Relaxed crystal structures

CuMn2Cl6 (C2/m), relaxed in r2SCAN+U+rVV10:
{"group": "C2/m", "cell": {"a": 6.393, "b": 10.395, "c": 5.619, "beta": 93.46}, "sites": [["Cu", "2a", 0, 0, 0], ["Mn", "4h", 0, 0.3338, 0.5], ["Cl", "4i", 0.6526, 0, 0.2527], ["Cl", "8j", 0.1535, 0.1638, 0.2435]]}

Mn2VCl6 (P-31m), relaxed in r2SCAN+U+rVV10:
{"group": "P-31m", "cell": {"a": 6.281, "c": 5.652}, "sites": [["V", "1a", 0, 0, 0], ["Mn", "2d", "1/3", "2/3", 0.5], ["Cl", "6k", 0.3345, 0, 0.2479]]}

NiMn2Cl6 (P2/m), relaxed in r2SCAN+U+rVV10:
{"group": "P2/m", "cell": {"a": 6.24, "b": 10.778, "c": 5.654, "beta": 89.82}, "sites": [["Ni", "1a", 0, 0, 0], ["Ni", "1h", 0.5, 0.5, 0.5], ["Mn", "2k", 0, 0.3293, 0.5], ["Mn", "2l", 0.5, 0.163, 0.5], ["Cl", "2m", 0.3266, 0, 0.245], ["Cl", "4o", 0.8351, 0.1634, 0.2365], ["Cl", "2n", 0.821, 0.5, 0.2594], ["Cl", "4o", 0.3397, 0.3381, 0.2625]]}

NiMn2Cl6 (P-1), relaxed in r2SCAN+U+rVV10:
{"group": "P-1", "cell": {"a": 7.208, "b": 10.819, "c": 5.62, "alpha": 90.39, "beta": 90.09, "gamma": 120}, "sites": [["Ni", "1a", 0, 0, 0], ["Ni", "1f", 0.5, 0, 0.5], ["Mn", "2i", 0.998, 0.3266, 0.5023], ["Mn", "2i", 0.4899, 0.3244, 0.5079], ["Cl", "2i", 0.1641, 0.2182, 0.2309], ["Cl", "2i", 0.6556, 0.2088, 0.2676], ["Cl", "2i", 0.1651, 0.5544, 0.2523], ["Cl", "2i", 0.6656, 0.5535, 0.2567], ["Cl", "2i", 0.1742, 0.8957, 0.2466], ["Cl", "2i", 0.6693, 0.8969, 0.2443]]}

Mn3Cl5F (P-1), relaxed in r2SCAN+U+rVV10:
{"group": "P-1", "cell": {"a": 7.244, "b": 10.626, "c": 5.683, "alpha": 100.32, "beta": 89.96, "gamma": 120.96}, "sites": [["Mn", "1a", 0, 0, 0], ["Mn", "1f", 0.5, 0, 0.5], ["Mn", "2i", 1.0104, 0.3256, 0.4909], ["Mn", "2i", 0.4688, 0.3167, 0.4939], ["F", "2i", 0.1503, 0.2012, 0.2897], ["Cl", "2i", 0.6428, 0.1903, 0.2552], ["Cl", "2i", 0.1518, 0.5304, 0.2588], ["Cl", "2i", 0.6377, 0.5213, 0.251], ["Cl", "2i", 0.137, 0.8664, 0.2357], ["Cl", "2i", 0.6637, 0.869, 0.2311]]}

Mn3Cl8 (C2/m), relaxed in r2SCAN+U+rVV10:
{"group": "C2/m", "cell": {"a": 11.844, "b": 7.242, "c": 5.73, "beta": 95.53}, "sites": [["Mn", "2a", 0, 0, 0], ["Mn", "4f", 0.25, 0.25, 0.5], ["Cl", "4i", 0.1619, 0, 0.7455], ["Cl", "4i", 0.3252, 0, 0.2979], ["Cl", "8j", 0.089, 0.2564, 0.239]]}

Mn2Cl5 (C2/c), relaxed in r2SCAN+U+rVV10:
{"group": "C2/c", "cell": {"a": 15.505, "b": 6.289, "c": 6.659, "beta": 106.75}, "sites": [["Mn", "8f", 0.141, 0.2241, 0.3007], ["Cl", "4e", 0, 0.4009, 0.25], ["Cl", "8f", 0.0997, 0.1018, 0.9548], ["Cl", "8f", 0.2018, 0.4012, 0.6341]]}
